Relaxed surfaces of NaSc6AgI12 (R-3)

Miller indices refer to the conventional cell with roughly a = 14.9 Å, c = 10.4 Å. A slab's termination, or an adsorbate's site, needn't be the most stable one. Unless it was free, the lattice is the bulk crystal's, which may come from another functional.

A (11-20) slab (1 Ag, 12 I, 1 Na and 6 Sc atoms), relaxed in r2SCAN+rVV10:
20
Lattice="9.2647 0 0 3.8919 9.645 0 0 0 22.987" pbc="T T F"
I 3.586 0.456 7.514
I 11.206 8.577 8.551
I 6.401 2.899 9.112
Sc 8.504 8.106 9.387
I 5.759 7.187 9.7
Sc 3.79 1.94 9.979
I 0.853 1.486 10.407
I 9.488 5.71 10.846
Sc 7.168 0.661 10.908
Ag 4.632 0 11.493
Na 6.578 4.822 11.493
I 3.668 3.935 12.141
Sc 5.988 8.984 12.079
I 12.304 8.159 12.58
Sc 9.366 7.705 13.008
I 7.398 2.458 13.287
Sc 4.652 1.539 13.6
I 6.755 6.746 13.875
I 1.95 1.068 14.436
I 9.571 9.189 15.473

A (11-20) slab with CO added as an adsorbate (1 Ag, 1 C, 12 I, 1 Na, 1 O and 6 Sc atoms), relaxed in r2SCAN+rVV10 with the first 13 atoms held:
22
Lattice="9.2647 0 0 3.8919 9.645 0 0 0 22.987" pbc="T T F"
I 3.586 0.456 6.264
I 11.206 8.577 7.301
I 6.401 2.899 7.862
Sc 8.504 8.106 8.137
I 5.759 7.187 8.45
Sc 3.79 1.94 8.729
I 0.853 1.486 9.157
I 9.488 5.71 9.596
Sc 7.168 0.661 9.658
Ag 4.632 0 10.243
Na 6.578 4.822 10.243
Sc 5.988 8.984 10.829
I 3.668 3.935 10.891
I 12.311 8.189 11.326
Sc 9.367 7.691 11.786
I 7.396 2.47 12.036
Sc 4.652 1.533 12.359
I 6.701 6.761 12.626
C 10.109 5.875 13.106
I 1.944 1.084 13.176
O 10.435 5.025 13.773
I 9.554 9.229 14.25

A (11-20) slab with CO added as an adsorbate (1 Ag, 1 C, 12 I, 1 Na, 1 O and 6 Sc atoms), relaxed in r2SCAN+rVV10 with the first 13 atoms held:
22
Lattice="9.2647 0 0 3.8919 9.645 0 0 0 22.987" pbc="T T F"
I 3.586 0.456 6.264
I 11.206 8.577 7.301
I 6.401 2.899 7.862
Sc 8.504 8.106 8.137
I 5.759 7.187 8.45
Sc 3.79 1.94 8.729
I 0.853 1.486 9.157
I 9.488 5.71 9.596
Sc 7.168 0.661 9.658
Ag 4.632 0 10.243
Na 6.578 4.822 10.243
Sc 5.988 8.984 10.829
I 3.668 3.935 10.891
I 12.302 8.151 11.324
Sc 9.367 7.707 11.764
I 7.432 2.448 12.008
Sc 4.66 1.54 12.374
I 6.756 6.735 12.629
I 1.927 1.036 13.182
C 4.691 3.081 14.174
I 9.588 9.158 14.234
O 4.704 3.818 15.027
